Relaxed structures from a DFT study of a Ge dangling bond (backed by two Ge and one O) near the interface of SiO2 on Ge(001)

They can include metastable forms and reference structures, such as a clean host or a free molecule. Learned potentials proposed many of the starting structures, and made any amorphous part.

A reaction's end (Ge96H5O71Si30, charge +1), relaxed in HSE06:
202
Lattice="11.3532 0 0 0 11.3532 0 -0.0758 -0.4005 28.642" pbc="T T T"
O 11.315 5.694 0.383
O 5.623 11.206 0.378
Ge 9.848 10.109 0.606
Ge 6.921 6.864 0.791
Ge 10.265 4.369 0.884
Ge 6.69 1.099 1.027
Ge 3.65 3.683 1.033
Ge 4.504 10.028 1.046
Ge 2.001 1.843 1.09
Ge 1.132 6.787 1.119
Ge 11.169 8.571 2.139
Ge 8.424 5.466 2.151
Ge 8.441 11.252 2.248
Ge 0.05 2.727 2.292
Ge 5.643 8.317 2.323
Ge 5.459 2.714 2.355
Ge 2.705 5.46 2.408
Ge 2.846 11.281 2.359
Ge 9.882 1.316 3.637
Ge 7.016 4.107 3.642
Ge 9.81 7.02 3.564
Ge 1.319 9.832 3.63
Ge 4.173 6.929 3.704
Ge 7.092 9.765 3.698
Ge 4.213 1.261 3.864
Ge 1.314 4.113 3.862
Ge 8.443 2.708 5.078
Ge 5.621 5.527 5.107
Ge 11.208 5.614 5.1
Ge 2.729 8.387 5.07
Ge 8.469 8.353 5.128
Ge 11.282 11.239 5.089
Ge 2.763 2.687 5.23
Ge 5.663 11.168 5.166
Ge 7.061 1.278 6.539
Ge 9.822 4.159 6.507
Ge 1.321 6.983 6.522
Ge 7.021 6.951 6.524
Ge 4.163 9.773 6.513
Ge 9.882 9.798 6.516
Ge 1.317 1.269 6.566
Ge 4.211 4.127 6.56
Ge 11.251 2.732 7.93
Ge 2.756 5.551 7.944
Ge 5.584 8.36 7.934
Ge 5.62 2.689 7.973
Ge 8.42 5.542 7.971
Ge 11.279 8.394 7.978
Ge 2.754 11.196 7.958
Ge 8.461 11.203 7.957
Ge 9.862 1.299 9.343
Ge 6.997 9.784 9.338
Ge 4.176 1.261 9.364
Ge 1.341 4.117 9.353
Ge 7.024 4.117 9.39
Ge 4.179 6.956 9.36
Ge 9.845 6.962 9.379
Ge 1.337 9.81 9.393
Ge 11.265 -0.091 10.801
Ge 2.743 2.675 10.794
Ge 8.451 2.682 10.797
Ge 5.585 5.532 10.804
Ge 11.283 5.534 10.788
Ge 2.774 8.383 10.788
Ge 8.401 8.384 10.797
Ge 5.593 11.193 10.798
Ge 7.031 1.247 12.187
Ge 4.181 4.08 12.186
Ge 9.892 4.081 12.194
Ge 1.363 6.968 12.168
Ge 6.978 6.967 12.224
Ge 4.164 9.791 12.228
Ge 9.791 9.87 12.165
Ge 1.327 1.284 12.261
Ge 11.263 8.467 13.501
Ge 5.635 2.663 13.624
Ge 2.774 5.513 13.596
Ge 8.404 5.46 13.569
Ge 2.731 -0.163 13.691
Ge 8.417 -0.104 13.73
Ge 11.231 2.662 13.736
Ge 5.551 8.375 13.697
Ge 9.892 6.947 14.791
Ge 4.182 1.265 15.045
Ge 7.187 3.918 15.036
Ge 1.3 4.195 15.057
Ge 4.128 6.929 15.077
Ge 1.305 9.744 15.074
Ge 6.949 9.799 15.116
Ge 9.691 1.402 15.23
Ge 0.34 6.154 16.215
Ge 8.65 8.437 16.238
Ge 3.027 3.002 16.311
Ge 5.536 5.247 16.307
Ge 2.211 7.838 16.347
Ge 10.934 10.93 16.491
Ge 5.559 -0.088 16.555
Ge 9.126 3.494 16.754
O 4.216 4.203 16.821
O 9.89 9.551 16.753
O 6.677 1.004 17.361
O 8.238 7.633 17.735
O 6.436 5.683 17.775
O 10.855 6.046 17.78
H 2.519 8.186 17.801
O 4.621 10.449 17.832
O 2.454 2.369 17.862
O 5.686 8.092 18.134
O -0.025 -0.126 18.193
O 8.327 2.82 18.198
H 11.165 2.146 18.379
Si 6.914 7.077 18.453
Si 7.038 1.962 18.619
H 10.737 2.658 18.707
O 1.299 4.553 18.745
Si 5.179 9.396 18.939
O 5.817 2.938 18.979
Si 2.254 3.326 19.15
Si 0.172 5.609 19.186
O 8.967 10.614 19.322
Si 10.566 10.726 19.541
O 3.596 4.034 19.649
O 6.436 9.997 19.723
O 0.833 6.906 19.882
O 7.286 1.108 19.96
O 7.271 7.016 20.046
O 4.06 8.92 19.979
O 11.035 9.248 19.965
Si 5.08 3.74 20.146
O 10.444 4.903 20.135
Si 7.651 10.916 20.201
O 1.698 2.448 20.384
O 5.675 5.177 20.48
O 10.884 0.412 20.734
Si 0.516 8.191 20.81
O 9.578 2.645 21.235
Si 6.927 5.884 21.163
O 8.133 4.835 21.302
O 1.876 8.901 21.321
Si 9.622 4.256 21.357
Si 3.416 8.425 21.368
O 3.397 6.802 21.497
O 5.073 2.955 21.557
O 7.895 10.644 21.764
Si 10.477 1.459 21.887
Si 1.658 2.928 21.933
O 1.719 4.573 21.87
O 11.107 7.646 22.133
Si 2.716 5.715 22.498
O 0.394 2.179 22.569
O 4.206 9.112 22.598
O 6.521 6.393 22.654
O 2.893 2.464 22.845
O 10.351 4.615 22.759
Si 4.277 3.289 22.928
Si 8.219 0.058 23.148
O 9.708 0.66 23.064
O 3.926 4.858 23.16
O 7.215 1.298 23.382
O 4.88 0.175 23.548
O 1.823 6.592 23.523
Si 0.413 7.4 23.597
Si 4.37 10.043 23.91
O 5.166 2.75 24.138
Si 5.836 1.288 24.213
Si 9.951 5.164 24.217
O 8.369 5.382 24.163
Si 7.084 6.327 24.179
O 0.651 8.854 24.244
O 8.002 10.363 24.352
O 10.74 6.543 24.493
O 7.534 7.815 24.568
O 2.928 10.218 24.6
O 5.51 9.426 24.892
Si 7.105 9.262 25.115
Si 1.658 9.526 25.294
O 10.241 4.143 25.439
O 6.152 5.719 25.38
O 6.115 1.014 25.789
O 8.306 2.45 26.069
O 2.24 8.348 26.238
O 0.818 10.591 26.188
Si 9.208 3.689 26.598
H 9.599 7.847 26.639
O 7.517 9.313 26.691
Si 6.885 2.059 26.753
Si 6.544 4.976 26.783
O 6.018 3.442 26.855
O 8.172 4.913 26.954
Si 8.636 8.504 27.545
Si 2.445 8.353 27.828
Si 0.827 10.866 27.782
O 9.934 3.224 27.956
O 1.681 0.853 28.067
O 5.942 5.757 28.079
O 7.205 1.46 28.203
H 3.926 3.635 28.238
O 3.949 8.761 28.227
O 2.035 6.913 28.393
O 10.765 -0.325 28.543
O 1.482 9.521 28.463
O 8.009 7.496 28.623
